Relaxed surfaces of Ag3Al2V3O12 (Ia-3d)

Miller indices refer to the conventional cell with roughly a = 12.2 Å. A slab's termination, or an adsorbate's site, needn't be the most stable one. Unless it was free, the lattice is the bulk crystal's, which may come from another functional.

A (100) slab with Ag2Al4V8O28 beyond the crystal's formula (Ag44Al32O196V50, net moment 2 μB), relaxed in r2SCAN:
322
Lattice="17.3323 0 0 0 17.3323 0 0 0 28.858" pbc="T T F"
O 6.458 14.896 6.926
O 15.181 6.693 6.984
O 6.672 7.456 7.141
O 5.224 5.271 7.503
V 6.193 6.42 8.253
O 16.899 0.602 8.405
V 15.719 6.889 8.448
O 0.023 7.724 8.374
O 13.37 12.623 8.389
O 4.356 13.737 8.401
V 5.967 14.739 8.414
O 9.217 17.02 8.385
O 12.419 4.691 8.533
O 8.586 9.311 8.613
O 4.359 2.966 8.721
Ag 8.026 1.374 8.808
Ag 3.467 5.115 8.801
Ag 11.57 13.616 8.799
Ag 5.148 11.74 8.961
Ag 1.319 16.919 8.954
O 7.697 5.8 9.142
O 5.522 16.286 9.114
O 14.333 0.669 9.249
O 16.109 5.312 9.181
Ag 9.456 7.374 9.208
O 15.958 12.352 9.193
O 7.131 3.253 9.311
O 5.842 9.697 9.288
O 9.671 14.486 9.339
Ag 14.18 3.562 9.406
O 5.062 7.171 9.448
O 12.056 7.295 9.354
O 14.618 7.919 9.39
O 7.13 13.868 9.371
O 1.367 5.669 9.582
O 1.558 13.48 9.58
O 3.055 15.801 9.579
V 15.998 1 9.713
V 1.123 7.369 9.712
O 2.637 8.115 9.675
V 14.257 12.122 9.668
V 3.179 14.113 9.686
V 9.821 16.215 9.677
V 11.871 5.607 9.762
V 7.562 9.812 9.79
V 5.469 2.935 9.905
O 11.544 16.608 9.873
O 16.255 2.735 10.048
Al 8.463 4.373 9.969
O 10.11 5.342 10.001
Al 13.014 8.707 10.03
Al 4.436 8.752 9.981
Ag 16.172 9.653 10.043
O 13.924 10.416 9.974
Al 0.137 12.526 10.042
Al 12.843 0.418 10.145
Al 0.047 4.31 10.06
O 7.818 11.491 10.144
Al 8.681 13.101 10.074
Al 4.345 17.189 10.166
O 2.824 0.868 10.331
O 12.08 1.988 10.32
O 9.527 2.873 10.334
O 1.506 3.239 10.256
O 11.459 9.677 10.311
O 0.879 10.949 10.289
O 10.277 12.144 10.315
O 3.529 10.351 10.353
O 5.414 1.286 10.51
O 13.863 13.176 11.03
O 8.829 16.631 11.038
O 16.45 17.238 11.027
O 5.024 4.153 11.074
O 12.87 5.18 11.147
O 0.183 7.812 11.091
O 7.896 8.768 11.138
O 4.034 13.706 11.071
Ag 6.492 6.537 11.244
Ag 15.09 15.22 11.151
Ag 6.661 15.386 11.242
V 2.133 2.085 11.321
Ag 15.065 6.345 11.283
V 10.878 10.902 11.316
V 10.772 2.37 11.364
V 2.215 10.666 11.369
O 16.808 12.954 11.642
O 13.592 0.044 11.724
O 7.846 4.468 11.685
O 17.237 4.959 11.738
O 13.107 8.065 11.736
O 5.021 8.657 11.716
O 8.602 13.791 11.748
O 4.408 16.409 11.789
O 10.347 0.979 12.311
O 0.811 1.53 12.297
O 7.818 1.693 12.345
O 12.205 11.461 12.31
O 2.595 12.036 12.35
O 11.376 13.956 12.346
O 1.612 16.385 12.333
O 3.353 2.662 12.401
O 13.825 2.762 12.418
O 2.688 5.188 12.361
O 10.312 7.824 12.361
O 1.767 9.363 12.415
O 16.536 10.239 12.391
O 9.602 10.364 12.378
O 5.186 11.403 12.363
O 11.266 3.622 12.453
Al 8.722 0.067 12.774
Al 4.326 4.271 12.8
Ag 9.705 5.543 12.834
Al 8.685 8.747 12.833
Al 13.027 13.074 12.771
Al 17.28 17.275 12.775
V 7.561 3.278 12.924
Al 12.938 4.433 12.893
Ag 3.316 7.446 12.853
Al 0.076 8.573 12.908
Ag 7.577 11.944 12.915
V 16.313 11.864 12.934
Al 4.274 12.971 12.851
Ag 1.044 14.126 12.896
Ag 5.427 1.058 12.984
V 14.046 1.166 12.993
Ag 16.205 3.201 12.954
V 1.096 5.361 12.961
V 11.915 7.66 12.955
V 5.41 9.803 12.953
Ag 14.093 9.837 12.964
V 9.788 14.156 12.962
V 3.19 16.149 12.981
Ag 11.916 16.257 12.959
O 15.697 0.883 13.41
O 14.592 5.272 13.406
O 5.248 5.902 13.361
O 7.731 7.132 13.392
O 15.771 7.748 13.385
O 14.681 12.142 13.353
O 5.893 13.924 13.352
O 13.924 14.638 13.405
O 16.402 15.698 13.376
O 9.599 15.813 13.433
O 7.084 16.443 13.358
O 5.916 3.383 13.454
O 12.105 6.048 13.507
O 0.916 6.988 13.496
O 7.053 9.649 13.462
O 3.353 14.497 13.489
O 8.666 3.658 14.181
O 0.768 4.292 14.244
O 12.236 8.743 14.242
O 4.306 9.409 14.208
O 0.021 12.207 14.236
O 9.418 13.083 14.248
O 3.571 17.241 14.242
O 12.989 0.818 14.285
Ag 2.167 2.066 14.429
Ag 10.833 2.178 14.429
V 6.484 6.517 14.407
Ag 2.167 10.808 14.429
Ag 10.833 10.943 14.429
V 6.497 15.173 14.387
V 15.181 6.517 14.451
V 15.169 15.173 14.471
O 8.676 0.818 14.573
O 3.565 4.292 14.614
O 9.43 8.743 14.615
O 0.027 9.409 14.65
O 4.312 12.207 14.622
O 12.247 13.083 14.61
O 0.762 17.241 14.615
O 13 3.658 14.677
O 5.968 0.883 15.448
O 15.75 3.383 15.404
O 9.56 6.048 15.351
O 3.418 6.988 15.362
O 14.613 9.649 15.396
O 0.98 14.497 15.369
O 12.067 15.813 15.425
O 7.073 5.272 15.452
O 16.417 5.902 15.497
O 13.935 7.132 15.466
O 5.895 7.748 15.473
O 6.985 12.142 15.505
O 15.772 13.924 15.506
O 7.742 14.638 15.453
O 5.263 15.698 15.482
O 14.581 16.443 15.5
Ag 16.239 1.058 15.874
V 7.619 1.166 15.865
Ag 5.461 3.201 15.904
V 14.104 3.278 15.934
V 3.237 5.361 15.897
V 9.75 7.66 15.903
Al 4.258 8.573 15.95
Ag 7.572 9.837 15.894
V 16.255 9.803 15.905
V 5.352 11.864 15.924
Ag 14.088 11.944 15.943
V 11.878 14.156 15.896
V 1.144 16.149 15.876
Ag 9.749 16.257 15.899
Al 8.727 4.433 15.965
Ag 11.96 5.543 16.023
Ag 1.017 7.446 16.005
Al 12.98 8.747 16.025
Al 0.059 12.971 16.007
Ag 3.289 14.126 15.962
Al 12.943 0.067 16.084
Al 0.007 4.271 16.058
Al 8.639 13.074 16.087
Al 4.385 17.275 16.083
O 7.84 2.762 16.44
O 10.399 3.622 16.405
O 2.566 9.363 16.443
O 11.318 0.979 16.547
O 13.847 1.693 16.513
O 0.98 2.662 16.457
O 1.645 5.188 16.497
O 11.354 7.824 16.497
O 5.129 10.239 16.467
O 12.064 10.364 16.48
O 16.479 11.403 16.495
O 9.46 11.461 16.548
O 1.738 12.036 16.508
O 10.289 13.956 16.512
O 2.722 16.385 16.525
O 3.522 1.53 16.561
O 8.073 0.044 17.134
O 4.428 4.959 17.12
O 8.558 8.065 17.122
O 16.645 8.657 17.142
O 13.064 13.791 17.11
O 17.258 16.409 17.069
O 13.819 4.468 17.173
O 4.858 12.954 17.216
V 2.2 2.085 17.537
V 10.893 2.37 17.494
V 2.118 10.666 17.489
V 10.787 10.902 17.542
Ag 6.6 6.345 17.575
Ag 15.174 6.537 17.614
Ag 15.004 15.386 17.616
O 8.796 5.18 17.711
O 13.769 8.768 17.72
Ag 6.576 15.22 17.707
O 16.641 4.153 17.784
O 4.15 7.812 17.767
O 7.803 13.176 17.828
O 0.299 13.706 17.787
O 12.837 16.631 17.82
O 5.216 17.238 17.831
O 16.251 1.286 18.348
O 1.509 0.868 18.527
O 9.586 1.988 18.538
O 12.138 2.873 18.524
O 10.207 9.677 18.547
O 0.804 10.351 18.504
O 11.388 12.144 18.543
O 2.827 3.239 18.602
O 3.454 10.949 18.569
Al 8.822 0.418 18.713
O 13.848 11.491 18.714
Al 17.32 17.189 18.692
O 5.41 2.735 18.81
Al 4.286 4.31 18.798
Al 8.651 8.707 18.828
Ag 5.493 9.653 18.815
Al 4.196 12.526 18.816
Al 12.984 13.101 18.784
Al 13.202 4.373 18.889
O 11.555 5.342 18.857
Al 17.23 8.752 18.877
O 7.741 10.416 18.884
V 16.196 2.935 18.953
O 10.121 16.608 18.985
V 5.667 1 19.145
V 9.794 5.607 19.096
V 3.21 7.369 19.146
V 14.104 9.812 19.068
O 1.696 8.115 19.183
V 7.408 12.122 19.19
V 1.154 14.113 19.172
V 11.844 16.215 19.181
O 2.966 5.669 19.276
O 2.775 13.48 19.278
O 1.278 15.801 19.279
O 16.604 7.171 19.41
O 14.534 3.253 19.547
Ag 7.485 3.562 19.452
O 9.609 7.295 19.504
O 7.047 7.919 19.468
O 14.535 13.868 19.487
O 11.994 14.486 19.519
O 7.333 0.669 19.608
Ag 12.21 7.374 19.65
O 15.823 9.697 19.57
O 5.556 5.312 19.677
O 13.968 5.8 19.716
O 5.707 12.352 19.665
O 16.144 16.286 19.744
Ag 16.517 11.74 19.897
Ag 3.015 16.919 19.904
Ag 13.64 1.374 20.05
O 17.306 2.966 20.137
Ag 0.867 5.115 20.057
Ag 10.096 13.616 20.059
O 13.079 9.311 20.245
O 9.246 4.691 20.325
V 5.947 6.889 20.41
V 15.699 14.739 20.444
O 4.767 0.602 20.453
O 4.31 7.724 20.484
O 8.295 12.623 20.469
O 17.309 13.737 20.457
O 12.448 17.02 20.473
V 15.473 6.42 20.605
O 16.442 5.271 21.355
O 14.993 7.456 21.717
O 6.485 6.693 21.874
O 15.207 14.896 21.932

A (100) slab with Ag2Al4V8O30 beyond the crystal's formula (Ag44Al32O198V50), relaxed in r2SCAN:
324
Lattice="17.3323 0 0 0 17.3323 0 0 0 28.858" pbc="T T F"
O 15.582 6.665 6.979
O 6.528 15.014 6.975
O 5.468 5.606 7.361
O 7.381 7.522 7.377
O 14.073 4.732 7.897
O 16.668 0.424 8.304
V 14.976 6.111 8.333
V 6.469 6.518 8.325
O 13.424 12.713 8.374
O 4.376 13.85 8.371
V 5.998 14.812 8.444
O 9.153 16.972 8.426
Ag 9.291 7.556 8.547
O 0.445 8.459 8.453
Ag 3.643 5.481 8.571
O 4.275 3.302 8.708
O 8.731 9.734 8.715
O 11.598 4.179 8.762
Ag 7.844 1.252 8.862
Ag 5.196 11.86 8.949
Ag 11.573 13.553 8.856
Ag 1.181 16.962 8.965
Ag 13.431 3.21 9.15
Ag 15.947 9.428 9.148
O 16.126 12.883 9.052
O 14.102 17.156 9.088
O 7.724 5.638 9.249
O 14.071 7.533 9.155
O 5.532 16.343 9.178
O 11.379 7.008 9.28
O 5.948 9.838 9.27
O 9.616 14.397 9.312
O 7.036 3.18 9.369
O 16.241 5.403 9.373
O 1.614 6.021 9.355
O 5.317 7.326 9.432
O 7.108 13.848 9.392
O 3.027 15.918 9.548
V 15.635 0.543 9.577
V 14.487 12.467 9.618
O 1.661 13.57 9.603
V 1.283 7.77 9.678
V 3.241 14.227 9.69
V 9.663 16.113 9.727
O 2.896 8.329 9.77
O 15.215 2.2 9.867
V 5.343 3.053 9.922
V 11.447 5.352 9.945
Al 12.584 8.143 9.905
V 7.627 9.924 9.905
Al 0.452 4.893 10.003
Al 4.592 8.909 10.017
O 14.543 10.828 10.037
Al 0.213 12.632 10.011
Al 12.75 0.103 10.149
O 1.27 3.339 10.114
Al 8.348 4.199 10.135
O 11.693 9.665 10.104
Al 8.654 13.074 10.131
O 11.358 16.415 10.063
Al 4.238 17.253 10.134
O 12.098 1.756 10.194
O 2.693 0.971 10.261
O 0.99 11.078 10.296
O 10.264 12.069 10.258
O 5.226 1.395 10.437
O 9.455 2.7 10.362
O 3.669 10.547 10.441
O 7.749 11.551 10.479
O 9.883 5.173 10.584
O 13.888 13.41 11.028
Ag 15.215 15.178 11.044
O 16.395 17.083 11.001
O 4.986 4.219 11.15
O 12.715 5.104 11.087
Ag 15.346 6.966 11.128
O 0.323 7.958 11.121
O 7.963 8.748 11.14
O 4.106 13.82 11.074
O 8.66 16.563 11.065
V 1.963 2.192 11.208
V 11.007 10.839 11.183
V 10.765 2.196 11.307
Ag 6.492 6.542 11.334
Ag 6.529 15.306 11.298
V 2.295 10.807 11.386
O 12.938 7.869 11.646
O 16.816 12.97 11.605
O 13.584 0.036 11.713
O 0.057 5.133 11.732
O 5.154 8.74 11.734
Ag 16.042 3.265 11.846
O 7.653 4.347 11.786
O 8.628 13.8 11.779
O 4.359 16.544 11.785
O 12.295 11.481 12.144
O 0.658 1.579 12.159
Ag 14.209 9.774 12.217
O 10.31 0.862 12.28
O 3.141 2.777 12.311
O 9.823 10.254 12.296
O 1.599 16.465 12.337
O 7.76 1.633 12.391
O 13.856 2.784 12.399
O 11.309 3.404 12.386
O 2.757 5.336 12.407
O 10.259 7.73 12.44
O 16.553 10.275 12.383
O 5.218 11.459 12.441
O 2.626 12.188 12.392
O 11.371 13.925 12.357
O 1.844 9.516 12.472
Al 13.078 13.095 12.715
Al 17.23 17.299 12.72
Al 8.656 0.008 12.805
Ag 3.364 7.562 12.78
Al 4.292 4.311 12.882
Al 12.963 4.404 12.864
Al 0.134 8.661 12.878
Al 8.69 8.737 12.872
V 16.322 11.888 12.895
Al 4.285 13.041 12.888
Ag 1.056 14.177 12.883
Ag 5.366 1.093 12.994
V 14.037 1.168 12.962
V 7.452 3.186 13.034
V 1.162 5.471 13.029
Ag 9.608 5.47 12.954
V 11.863 7.581 12.991
V 5.491 9.867 13.008
Ag 7.598 11.966 13.047
V 9.798 14.117 13
Ag 11.922 16.22 12.988
V 3.171 16.256 13.003
O 14.571 5.316 13.281
O 15.798 7.768 13.291
O 14.679 12.143 13.295
O 15.669 0.907 13.359
O 5.898 13.947 13.351
O 13.915 14.656 13.438
O 16.418 15.714 13.378
O 9.586 15.78 13.446
O 7.05 16.473 13.386
O 5.806 3.312 13.528
O 5.284 5.889 13.455
O 12.042 5.94 13.509
O 7.711 7.149 13.475
O 7.146 9.708 13.482
O 3.374 14.612 13.491
O 0.953 7.089 13.569
O 8.63 3.636 14.221
O 0.798 4.308 14.209
O 12.248 8.74 14.18
O 4.362 9.447 14.221
O 0.031 12.285 14.194
O 3.569 0.01 14.275
O 12.972 0.813 14.257
V 15.179 6.524 14.339
O 9.419 13.023 14.282
Ag 2.167 2.108 14.429
Ag 10.833 2.184 14.429
Ag 2.167 10.886 14.429
Ag 10.833 10.93 14.429
V 6.485 15.192 14.404
V 6.486 6.524 14.519
V 15.18 15.192 14.454
O 0.764 0.01 14.583
O 8.694 0.813 14.601
O 13.036 3.636 14.637
O 3.535 4.308 14.649
O 17.303 9.447 14.637
O 12.246 13.023 14.576
O 9.417 8.74 14.678
O 4.302 12.285 14.664
O 15.86 3.312 15.33
O 9.623 5.94 15.349
O 3.38 7.089 15.289
O 16.382 5.889 15.403
O 13.954 7.149 15.383
O 14.52 9.708 15.376
O 0.959 14.612 15.367
O 7.75 14.656 15.42
O 12.079 15.78 15.411
O 5.996 0.907 15.499
O 15.768 13.947 15.507
O 5.247 15.714 15.48
O 14.615 16.473 15.472
O 7.094 5.316 15.577
O 5.867 7.768 15.567
O 6.986 12.143 15.563
V 14.214 3.186 15.824
V 3.171 5.471 15.829
Ag 14.068 11.966 15.811
Ag 16.3 1.093 15.864
V 7.628 1.168 15.896
Ag 12.057 5.47 15.904
V 9.802 7.581 15.867
V 16.175 9.867 15.85
V 11.867 14.117 15.858
Ag 9.744 16.22 15.87
V 1.162 16.256 15.855
Al 0.042 4.311 15.976
Al 8.703 4.404 15.994
Al 4.199 8.661 15.98
Al 12.975 8.737 15.986
V 5.343 11.888 15.963
Al 0.048 13.041 15.97
Ag 3.277 14.177 15.975
Al 13.01 0.008 16.053
Ag 0.969 7.562 16.078
Al 8.588 13.095 16.143
Al 4.436 17.299 16.137
O 11.406 7.73 16.418
O 2.489 9.516 16.386
O 16.447 11.459 16.417
O 13.905 1.633 16.467
O 1.192 2.777 16.547
O 7.809 2.784 16.459
O 10.357 3.404 16.472
O 1.576 5.336 16.451
O 5.113 10.275 16.475
O 1.707 12.188 16.466
O 10.294 13.925 16.501
O 2.735 16.465 16.521
O 11.355 0.862 16.578
Ag 7.457 9.774 16.641
O 11.843 10.254 16.562
O 3.675 1.579 16.699
O 9.37 11.481 16.714
Ag 5.624 3.265 17.012
O 8.081 0.036 17.145
O 14.013 4.347 17.072
O 4.276 5.133 17.126
O 16.511 8.74 17.124
O 13.037 13.8 17.079
O 17.307 16.544 17.073
O 8.727 7.869 17.212
O 4.85 12.97 17.253
Ag 15.173 6.542 17.524
V 2.038 10.807 17.472
V 2.37 2.192 17.65
V 10.9 2.196 17.551
Ag 15.137 15.306 17.56
O 16.68 4.219 17.708
Ag 6.319 6.966 17.73
O 4.01 7.958 17.737
O 13.703 8.748 17.718
V 10.659 10.839 17.675
O 8.951 5.104 17.771
O 7.777 13.41 17.83
O 0.228 13.82 17.784
Ag 6.45 15.178 17.814
O 13.005 16.563 17.793
O 5.27 17.083 17.857
O 11.782 5.173 18.274
O 16.439 1.395 18.421
O 0.664 10.547 18.417
O 13.917 11.551 18.379
O 12.21 2.7 18.496
O 1.64 0.971 18.597
O 3.344 11.078 18.562
O 11.402 12.069 18.599
Al 8.916 0.103 18.709
O 9.567 1.756 18.664
O 3.063 3.339 18.744
Al 13.317 4.199 18.723
Al 13.011 13.074 18.727
Al 0.095 17.253 18.724
Al 17.074 8.909 18.841
O 9.973 9.665 18.754
O 7.122 10.828 18.821
Al 4.12 12.632 18.847
O 10.307 16.415 18.795
V 16.323 3.053 18.935
Al 3.881 4.893 18.855
V 10.218 5.352 18.913
O 6.45 2.2 18.991
Al 9.082 8.143 18.953
V 14.039 9.924 18.953
O 1.437 8.329 19.088
V 12.002 16.113 19.131
V 3.05 7.77 19.18
V 7.178 12.467 19.239
V 1.092 14.227 19.168
V 6.03 0.543 19.281
O 2.672 13.57 19.255
O 1.306 15.918 19.31
O 16.348 7.326 19.426
O 14.629 3.18 19.489
O 5.424 5.403 19.485
O 2.719 6.021 19.503
O 14.558 13.848 19.466
O 12.049 14.397 19.546
O 13.942 5.638 19.609
O 10.286 7.008 19.578
O 15.717 9.838 19.588
Ag 8.234 3.21 19.708
O 7.594 7.533 19.703
Ag 5.719 9.428 19.71
O 16.134 16.343 19.68
O 5.54 12.883 19.806
O 7.564 17.156 19.77
Ag 16.47 11.86 19.909
Ag 3.152 16.962 19.893
Ag 13.822 1.252 19.996
Ag 10.093 13.553 20.002
O 0.058 3.302 20.15
O 10.068 4.179 20.096
O 12.935 9.734 20.143
Ag 0.69 5.481 20.287
Ag 12.375 7.556 20.311
O 3.888 8.459 20.405
V 15.667 14.812 20.414
O 12.513 16.972 20.432
V 6.69 6.111 20.525
V 15.196 6.518 20.533
O 8.241 12.713 20.484
O 17.289 13.85 20.487
O 4.998 0.424 20.554
O 7.593 4.732 20.961
O 16.198 5.606 21.497
O 14.284 7.522 21.481
O 6.084 6.665 21.879
O 15.138 15.014 21.883

A (100) slab with Ag2Al4V8O30 beyond the crystal's formula (Ag44Al32O198V50), relaxed in r2SCAN:
324
Lattice="17.3323 0 0 0 17.3323 0 0 0 28.858" pbc="T T F"
O 15.626 6.773 6.972
O 6.523 15.011 6.972
O 5.482 5.603 7.365
O 7.393 7.528 7.39
O 14.03 4.893 7.872
O 16.683 0.396 8.297
V 14.999 6.2 8.312
V 6.47 6.528 8.329
O 13.413 12.664 8.394
O 4.375 13.849 8.376
V 5.996 14.814 8.443
O 9.159 16.976 8.431
O 0.449 8.476 8.456
Ag 3.645 5.482 8.569
Ag 9.323 7.561 8.554
O 4.292 3.299 8.705
O 8.728 9.744 8.722
O 11.566 4.203 8.76
Ag 7.896 1.279 8.888
Ag 5.195 11.86 8.946
Ag 11.576 13.538 8.87
Ag 1.19 16.947 8.965
Ag 13.502 3.258 9.132
O 16.118 12.843 9.053
O 14.103 17.162 9.092
O 14.127 7.637 9.167
Ag 15.929 9.403 9.152
O 5.53 16.344 9.174
O 7.709 5.655 9.278
O 11.424 7.019 9.275
O 5.944 9.841 9.276
O 9.621 14.395 9.312
O 7.053 3.188 9.375
O 16.243 5.419 9.354
O 1.614 6.028 9.354
O 5.301 7.333 9.426
O 7.108 13.854 9.393
V 15.657 0.522 9.579
V 14.484 12.437 9.636
O 1.657 13.567 9.604
O 3.03 15.913 9.561
V 1.272 7.772 9.686
V 3.239 14.223 9.695
V 9.674 16.113 9.729
O 2.882 8.334 9.806
O 15.292 2.166 9.888
V 5.356 3.055 9.922
V 11.459 5.355 9.939
Al 12.61 8.163 9.91
V 7.624 9.929 9.908
Al 0.447 4.895 9.985
Al 4.585 8.91 10.022
Al 0.211 12.624 10.011
Al 12.75 0.12 10.143
O 1.277 3.345 10.11
Al 8.363 4.218 10.146
O 11.693 9.672 10.125
O 14.541 10.805 10.08
Al 8.652 13.078 10.131
O 11.367 16.41 10.06
Al 4.245 17.258 10.135
O 12.077 1.758 10.217
O 2.703 0.975 10.254
O 0.989 11.073 10.299
O 10.262 12.072 10.268
O 5.239 1.396 10.439
O 9.456 2.711 10.371
O 3.671 10.552 10.444
O 7.745 11.557 10.486
O 9.887 5.198 10.594
O 13.887 13.395 11.036
Ag 15.19 15.172 11.045
O 16.411 17.034 11.004
O 12.739 5.089 11.083
O 0.29 7.953 11.112
O 7.962 8.753 11.143
O 4.102 13.811 11.079
O 8.67 16.562 11.067
V 1.966 2.193 11.201
O 4.987 4.217 11.15
Ag 15.26 6.719 11.194
V 11.004 10.843 11.196
V 10.766 2.203 11.318
Ag 6.496 6.554 11.329
Ag 6.532 15.313 11.294
V 2.293 10.8 11.388
O 16.815 12.968 11.604
O 13.585 0.03 11.711
O 0.061 5.127 11.723
O 12.952 7.864 11.651
O 5.151 8.734 11.739
O 7.653 4.349 11.795
O 8.628 13.805 11.78
O 4.366 16.549 11.788
Ag 16.054 3.256 11.853
O 0.664 1.566 12.144
O 12.289 11.484 12.162
O 10.305 0.863 12.291
O 3.137 2.776 12.315
Ag 14.187 9.774 12.313
O 9.816 10.255 12.307
O 1.604 16.457 12.342
O 7.752 1.631 12.391
O 13.862 2.774 12.404
O 11.308 3.413 12.404
O 2.76 5.339 12.408
O 10.262 7.728 12.44
O 16.548 10.275 12.383
O 5.219 11.453 12.446
O 2.623 12.177 12.4
O 11.374 13.932 12.364
O 1.835 9.508 12.469
Al 13.078 13.097 12.727
Al 17.229 17.286 12.709
Al 8.657 0.012 12.808
Ag 3.354 7.567 12.802
Al 4.291 4.307 12.879
Al 12.956 4.393 12.851
Al 0.115 8.652 12.862
Al 8.692 8.736 12.871
V 16.321 11.887 12.894
Al 4.284 13.036 12.89
Ag 1.058 14.17 12.882
Ag 5.363 1.092 12.994
V 14.044 1.159 12.958
V 7.451 3.186 13.037
V 1.162 5.466 13.023
Ag 9.618 5.466 12.961
V 11.867 7.579 12.988
V 5.49 9.861 13.012
Ag 7.594 11.968 13.034
V 9.798 14.12 13.002
Ag 11.916 16.231 12.978
V 3.176 16.253 13.005
O 14.568 5.31 13.289
O 15.784 7.77 13.3
O 14.68 12.146 13.304
O 5.9 13.939 13.344
O 15.678 0.897 13.353
O 13.917 14.658 13.44
O 16.424 15.705 13.394
O 7.049 16.469 13.377
O 5.8 3.305 13.53
O 5.284 5.889 13.452
O 12.047 5.942 13.511
O 7.712 7.146 13.464
O 7.147 9.709 13.49
O 3.376 14.608 13.492
O 9.586 15.778 13.454
O 0.946 7.087 13.558
O 8.631 3.638 14.219
O 0.797 4.309 14.207
O 12.251 8.738 14.181
O 4.363 9.44 14.226
O 0.033 12.282 14.193
O 3.568 0.012 14.275
O 12.98 0.806 14.256
V 15.177 6.524 14.348
O 9.415 13.017 14.278
Ag 2.167 2.108 14.429
Ag 10.833 2.173 14.429
Ag 2.167 10.867 14.429
Ag 10.833 10.92 14.429
V 6.484 15.188 14.397
V 6.489 6.524 14.51
V 15.181 15.188 14.461
O 0.765 0.012 14.583
O 8.685 0.806 14.602
O 13.035 3.638 14.639
O 17.303 9.44 14.632
O 12.25 13.017 14.58
O 3.536 4.309 14.651
O 9.415 8.738 14.677
O 4.3 12.282 14.665
O 15.865 3.305 15.328
O 9.619 5.942 15.347
O 3.387 7.087 15.3
O 16.382 5.889 15.406
O 13.953 7.146 15.393
O 14.519 9.709 15.368
O 0.957 14.608 15.365
O 7.749 14.658 15.418
O 12.079 15.778 15.404
O 5.987 0.897 15.505
O 15.765 13.939 15.514
O 5.241 15.705 15.464
O 14.616 16.469 15.481
O 7.097 5.31 15.569
O 5.881 7.77 15.558
O 6.985 12.146 15.554
V 14.215 3.186 15.821
V 3.171 5.466 15.835
V 16.175 9.861 15.846
Ag 14.071 11.968 15.824
Ag 16.302 1.092 15.864
V 7.621 1.159 15.9
Ag 12.048 5.466 15.897
V 9.798 7.579 15.87
V 11.868 14.12 15.856
Ag 9.749 16.231 15.88
V 1.157 16.253 15.852
Al 13.008 0.012 16.05
Al 0.042 4.307 15.979
Al 8.71 4.393 16.007
Al 4.218 8.652 15.996
Al 12.973 8.736 15.987
V 5.344 11.887 15.964
Al 0.049 13.036 15.968
Ag 3.275 14.17 15.976
Ag 0.979 7.567 16.056
Al 8.587 13.097 16.131
Al 4.437 17.286 16.149
O 11.403 7.728 16.418
O 2.498 9.508 16.389
O 16.447 11.453 16.412
O 13.913 1.631 16.467
O 1.196 2.776 16.543
O 7.803 2.774 16.454
O 10.358 3.413 16.454
O 1.573 5.339 16.45
Ag 7.479 9.774 16.545
O 5.117 10.275 16.475
O 1.71 12.177 16.458
O 10.292 13.932 16.494
O 2.729 16.457 16.516
O 11.36 0.863 16.566
O 11.849 10.255 16.551
O 3.67 1.566 16.714
O 9.377 11.484 16.696
Ag 5.611 3.256 17.005
O 8.08 0.03 17.147
O 14.012 4.349 17.062
O 4.272 5.127 17.135
O 16.515 8.734 17.119
O 13.037 13.805 17.078
O 17.299 16.549 17.07
O 8.713 7.864 17.207
O 4.85 12.968 17.254
V 10.899 2.203 17.54
Ag 15.17 6.554 17.529
V 2.04 10.8 17.47
Ag 15.133 15.313 17.564
V 2.367 2.193 17.657
O 16.678 4.217 17.708
Ag 6.405 6.719 17.664
O 4.043 7.953 17.746
O 13.704 8.753 17.714
V 10.662 10.843 17.662
O 8.926 5.089 17.775
O 7.779 13.395 17.822
O 0.232 13.811 17.779
Ag 6.475 15.172 17.813
O 12.995 16.562 17.791
O 5.254 17.034 17.854
O 11.778 5.198 18.264
O 16.427 1.396 18.419
O 0.662 10.552 18.414
O 13.921 11.557 18.372
O 12.209 2.711 18.487
O 1.63 0.975 18.604
O 9.588 1.758 18.641
O 3.344 11.073 18.559
O 11.403 12.072 18.59
Al 8.916 0.12 18.715
O 3.057 3.345 18.748
Al 13.302 4.218 18.712
O 9.972 9.672 18.733
Al 13.013 13.078 18.727
Al 0.088 17.258 18.723
Al 17.08 8.91 18.836
O 7.124 10.805 18.778
Al 4.122 12.624 18.847
O 10.298 16.41 18.798
V 16.309 3.055 18.936
Al 3.887 4.895 18.872
V 10.207 5.355 18.919
Al 9.055 8.163 18.948
O 6.374 2.166 18.97
V 14.042 9.929 18.95
O 1.451 8.334 19.052
V 11.992 16.113 19.129
V 3.062 7.772 19.172
V 7.182 12.437 19.222
V 1.094 14.223 19.163
V 6.009 0.522 19.279
O 2.676 13.567 19.254
O 1.303 15.913 19.297
O 16.365 7.333 19.432
O 14.612 3.188 19.483
O 5.423 5.419 19.504
O 2.719 6.028 19.504
O 14.557 13.854 19.465
O 12.045 14.395 19.546
O 13.957 5.655 19.58
O 10.242 7.019 19.583
O 15.722 9.841 19.582
Ag 8.163 3.258 19.726
O 7.538 7.637 19.691
Ag 5.737 9.403 19.706
O 16.136 16.344 19.684
O 5.548 12.843 19.805
O 7.562 17.162 19.766
Ag 16.471 11.86 19.912
Ag 3.143 16.947 19.893
Ag 13.769 1.279 19.97
Ag 10.089 13.538 19.988
O 10.099 4.203 20.098
O 12.937 9.744 20.136
O 0.041 3.299 20.153
Ag 0.688 5.482 20.289
Ag 12.342 7.561 20.304
O 3.884 8.476 20.402
V 15.669 14.814 20.415
O 12.506 16.976 20.427
V 6.666 6.2 20.546
V 15.195 6.528 20.529
O 8.253 12.664 20.464
O 17.29 13.849 20.482
O 4.982 0.396 20.561
O 7.635 4.893 20.986
O 16.183 5.603 21.493
O 14.272 7.528 21.468
O 6.039 6.773 21.886
O 15.142 15.011 21.886
